Relaxed structures from a DFT study of the reaction MoO2Br2* → MoO2Br* + Br* on Mo(110) precovered with 5.3 Br per nm²

They can include metastable forms and reference structures, such as a clean host or a free molecule. Learned potentials proposed many of the starting structures, and made any amorphous part.

A slab (Br6Mo64), relaxed in rev-vdW-DF2 with the first 32 atoms held:
70
Lattice="10.9074 0 0 -3.6358 10.2836 0 0 0 25" pbc="T T F"
Mo 0 0 6
Mo 2.727 0 6
Mo 5.454 0 6
Mo 8.181 0 6
Mo -0.909 2.571 6
Mo 1.818 2.571 6
Mo 4.545 2.571 6
Mo 7.272 2.571 6
Mo -1.818 5.142 6
Mo 0.909 5.142 6
Mo 3.636 5.142 6
Mo 6.363 5.142 6
Mo -2.727 7.713 6
Mo 0 7.713 6
Mo 2.727 7.713 6
Mo 5.454 7.713 6
Mo 0.909 1.285 8.226
Mo 3.636 1.285 8.226
Mo 6.363 1.285 8.226
Mo 9.089 1.285 8.226
Mo 0 3.856 8.226
Mo 2.727 3.856 8.226
Mo 5.454 3.856 8.226
Mo 8.181 3.856 8.226
Mo -0.909 6.427 8.226
Mo 1.818 6.427 8.226
Mo 4.545 6.427 8.226
Mo 7.272 6.427 8.226
Mo -1.818 8.998 8.226
Mo 0.909 8.998 8.226
Mo 3.636 8.998 8.226
Mo 6.363 8.998 8.226
Mo 6.379 5.142 10.435
Mo -1.787 5.152 10.434
Mo 0.891 5.158 10.433
Mo 8.174 7.716 10.427
Mo -0.911 10.27 10.423
Mo 1.808 10.266 10.447
Mo 8.169 0.003 10.495
Mo 10.883 0.014 10.488
Mo -0.908 2.577 10.466
Mo 1.812 2.576 10.469
Mo 4.559 2.57 10.493
Mo 7.275 2.568 10.46
Mo 3.643 5.143 10.484
Mo 0.013 7.704 10.464
Mo 2.728 7.713 10.484
Mo 5.435 7.721 10.486
Mo 8.137 3.869 12.533
Mo 1 1.22 12.581
Mo 6.406 1.256 12.614
Mo 2.639 3.904 12.555
Mo 4.65 6.33 12.621
Mo 7.252 6.433 12.602
Mo -0.993 6.497 12.574
Mo 6.442 8.925 12.615
Mo -1.823 9.003 12.603
Mo 0.868 9.069 12.583
Mo 3.667 1.289 12.661
Mo 9.114 1.321 12.723
Mo 0.006 3.876 12.696
Mo 1.802 6.419 12.703
Mo 3.55 9.042 12.691
Mo 5.423 3.863 12.774
Br 7.058 2.858 14.734
Br 5.219 9.766 14.749
Br -0.014 2.178 14.769
Br 3.648 2.969 14.759
Br 0.077 5.716 14.768
Br 3.383 6.958 14.781
